Relaxed structures: I4/mmm In(001) on Fm-3m Ir(100)

5 cells of In(001) on 8 of Ir(100), with [2-10] along [001]; the film is strained by +3.7% and +3.7% in the plane and −6.0% along its normal. The learned potential PET-MAD placed the film on the substrate, for up to three pairs of terminations. DFT then relaxed up to 6 Å on each side of the interface, with the rest of the substrate held and the rest of the film rigid, and the same atoms of each slab alone.

The interface (In25Ir56), relaxed in r2SCAN+rVV10:
81
Lattice="5.4201 5.4201 0 -5.4201 5.4201 0 0 0 35.84" pbc="T T F"
Ir -2.705 2.704 6.643
Ir 0.005 2.704 6.643
Ir -5.415 5.414 6.643
Ir -2.705 5.414 6.643
Ir 0.005 5.414 6.643
Ir 2.715 5.414 6.643
Ir -2.705 8.124 6.643
Ir 0.005 8.124 6.643
Ir -1.352 1.351 8.467
Ir -4.062 4.062 8.467
Ir -1.352 4.062 8.467
Ir 1.358 4.062 8.467
Ir -4.062 6.772 8.467
Ir -1.352 6.772 8.467
Ir 1.358 6.772 8.467
Ir -1.352 9.482 8.467
Ir -2.709 2.709 10.395
Ir 0.001 2.709 10.395
Ir -5.419 5.419 10.395
Ir -2.709 5.419 10.395
Ir 0.001 5.419 10.395
Ir 2.711 5.419 10.395
Ir -2.709 8.129 10.395
Ir 0.001 8.129 10.395
Ir -1.355 1.355 12.326
Ir 1.355 1.355 12.326
Ir -4.065 4.065 12.326
Ir -1.355 4.065 12.326
Ir 1.355 4.065 12.326
Ir 4.065 4.065 12.326
Ir -1.355 6.775 12.326
Ir 1.355 6.775 12.326
Ir 0.002 2.708 14.238
Ir -5.419 5.419 14.239
Ir -2.71 5.419 14.24
Ir 0.002 5.421 14.236
Ir 2.708 5.419 14.237
Ir -2.71 8.127 14.239
Ir 0.003 8.127 14.238
Ir 2.709 8.125 14.236
Ir -1.354 4.062 16.174
Ir 1.354 4.077 16.164
Ir 4.064 4.067 16.175
Ir -4.065 6.77 16.171
Ir -1.342 6.773 16.163
Ir 1.355 6.772 16.203
Ir 4.053 6.77 16.164
Ir 1.355 9.467 16.166
Ir -2.697 2.722 18.049
Ir 0.001 2.706 17.985
Ir -2.708 5.416 17.989
Ir -2.71 8.123 17.985
Ir 0.001 10.833 17.992
Ir -0.013 5.403 18.051
Ir 2.724 5.402 18.052
Ir -0.013 8.139 18.052
In -1.074 1.352 20.052
In 1.341 3.749 20.071
In -4.074 4.341 20.078
In 1.373 6.746 20.106
In -1.616 6.768 20.077
In 3.402 3.58 22.344
In 0.093 4.758 22.59
In -3.097 5.851 22.589
In 1.101 8.113 22.713
In -1.082 1.439 22.881
In 1.065 2.582 24.944
In -2.187 3.666 24.944
In 2.149 5.834 24.944
In -1.103 6.918 24.944
In -0.019 10.17 24.944
In -1.102 1.492 27.158
In 3.234 3.661 27.158
In -0.018 4.745 27.158
In -3.27 5.829 27.158
In 1.066 7.997 27.158
In 1.066 2.58 29.374
In -2.186 3.665 29.374
In 2.151 5.833 29.374
In -1.102 6.917 29.374
In -0.018 10.169 29.374

The strained slab of I4/mmm In(001) alone (In25), relaxed in r2SCAN+rVV10:
25
Lattice="5.4201 5.4201 0 -5.4201 5.4201 0 0 0 22.4" pbc="T T F"
In 1.154 2.455 6.496
In -2.098 3.539 6.496
In 2.238 5.707 6.496
In -1.014 6.791 6.496
In 0.07 10.043 6.496
In -1.015 1.372 8.873
In 3.322 3.54 8.873
In 0.069 4.624 8.873
In -3.183 5.708 8.873
In 1.153 7.876 8.873
In 1.154 2.456 11.203
In -2.098 3.54 11.203
In 2.238 5.708 11.203
In -1.014 6.792 11.203
In 0.07 10.044 11.203
In -1.013 1.367 13.418
In 3.323 3.535 13.418
In 0.071 4.619 13.418
In -3.181 5.703 13.418
In 1.155 7.871 13.418
In 1.155 2.455 15.633
In -2.097 3.539 15.633
In 2.24 5.707 15.633
In -1.013 6.791 15.633
In 0.071 10.043 15.633
